Relaxed structures: Rb2ZnSnTe4

In Rb2ZnSnTe4, a fraction x of the Rb atoms was replaced by K. Every composition used one cell of 8 atoms with 2 of these sites, and the atoms and the lattice relaxed.

Rb2ZnSnTe4 (I-42m), relaxed in r2SCAN (our DFT code):
{"group": "I-42m", "cell": {"a": 8.924, "c": 7.233}, "sites": [["Rb", "4c", 0, 0.5, 0], ["Sn", "2b", 0, 0, 0.5], ["Te", "8i", 0.1639, 0.1639, 0.756], ["Zn", "2a", 0, 0, 0]]}

Rb2ZnSnTe4 (I-42m), relaxed in mBEEF (VASP):
{"group": "I-42m", "cell": {"a": 9.095, "c": 7.284}, "sites": [["Rb", "4c", 0, 0.5, 0], ["Sn", "2b", 0, 0, 0.5], ["Te", "8i", 0.1597, 0.1597, 0.7545], ["Zn", "2a", 0, 0, 0]]}

Rb2ZnSnTe4 (I-42m), relaxed in r2SCAN+D3(BJ)-ATM (our DFT code):
{"group": "I-42m", "cell": {"a": 8.828, "c": 7.182}, "sites": [["Rb", "4c", 0, 0.5, 0], ["Sn", "2b", 0, 0, 0.5], ["Te", "8i", 0.1658, 0.1658, 0.7564], ["Zn", "2a", 0, 0, 0]]}

Rb2ZnSnTe4 (I-42m), relaxed in vdW-DF (SIESTA):
{"group": "I-42m", "cell": {"a": 9.145, "c": 7.51}, "sites": [["Rb", "4c", 0, 0.5, 0], ["Sn", "2b", 0, 0, 0.5], ["Te", "8i", 0.1658, 0.1658, 0.7539], ["Zn", "2a", 0, 0, 0]]}

KRbZnSnTe4 (I222), relaxed in r2SCAN (our DFT code):
{"group": "I222", "cell": {"a": 7.196, "b": 8.806, "c": 8.823}, "sites": [["K", "2d", 0, 0.5, 0], ["Rb", "2c", 0, 0, 0.5], ["Sn", "2b", 0, 0.5, 0.5], ["Te", "8k", 0.2438, 0.1665, 0.8337], ["Zn", "2a", 0, 0, 0]]}

KRbZnSnTe4 (I222), relaxed in PBEsol (our DFT code):
{"group": "I222", "cell": {"a": 7.075, "b": 8.619, "c": 8.647}, "sites": [["K", "2d", 0, 0.5, 0], ["Rb", "2c", 0, 0, 0.5], ["Sn", "2b", 0, 0.5, 0.5], ["Te", "8k", 0.2416, 0.1712, 0.8293], ["Zn", "2a", 0, 0, 0]]}

KRbZnSnTe4 (I222), relaxed in mBEEF (VASP):
{"group": "I222", "cell": {"a": 7.249, "b": 8.997, "c": 9.003}, "sites": [["K", "2d", 0, 0.5, 0], ["Rb", "2c", 0, 0, 0.5], ["Sn", "2b", 0, 0.5, 0.5], ["Te", "8k", 0.2452, 0.1619, 0.838], ["Zn", "2a", 0, 0, 0]]}

KRbZnSnTe4 (I222), relaxed in r2SCAN+D3(BJ)-ATM (our DFT code):
{"group": "I222", "cell": {"a": 7.145, "b": 8.705, "c": 8.729}, "sites": [["K", "2d", 0, 0.5, 0], ["Rb", "2c", 0, 0, 0.5], ["Sn", "2b", 0, 0.5, 0.5], ["Te", "8k", 0.2433, 0.1686, 0.8317], ["Zn", "2a", 0, 0, 0]]}

KRbZnSnTe4 (I222), relaxed in vdW-DF (SIESTA):
{"group": "I222", "cell": {"a": 7.455, "b": 9.028, "c": 9.039}, "sites": [["K", "2d", 0, 0.5, 0], ["Rb", "2c", 0, 0, 0.5], ["Sn", "2b", 0, 0.5, 0.5], ["Te", "8k", 0.2455, 0.1686, 0.8316], ["Zn", "2a", 0, 0, 0]]}

K2ZnSnTe4 (I-42m), relaxed in PBEsol (our DFT code):
{"group": "I-42m", "cell": {"a": 8.52, "c": 7.029}, "sites": [["K", "4c", 0, 0.5, 0], ["Sn", "2b", 0, 0, 0.5], ["Te", "8i", 0.1739, 0.1739, 0.7588], ["Zn", "2a", 0, 0, 0]]}
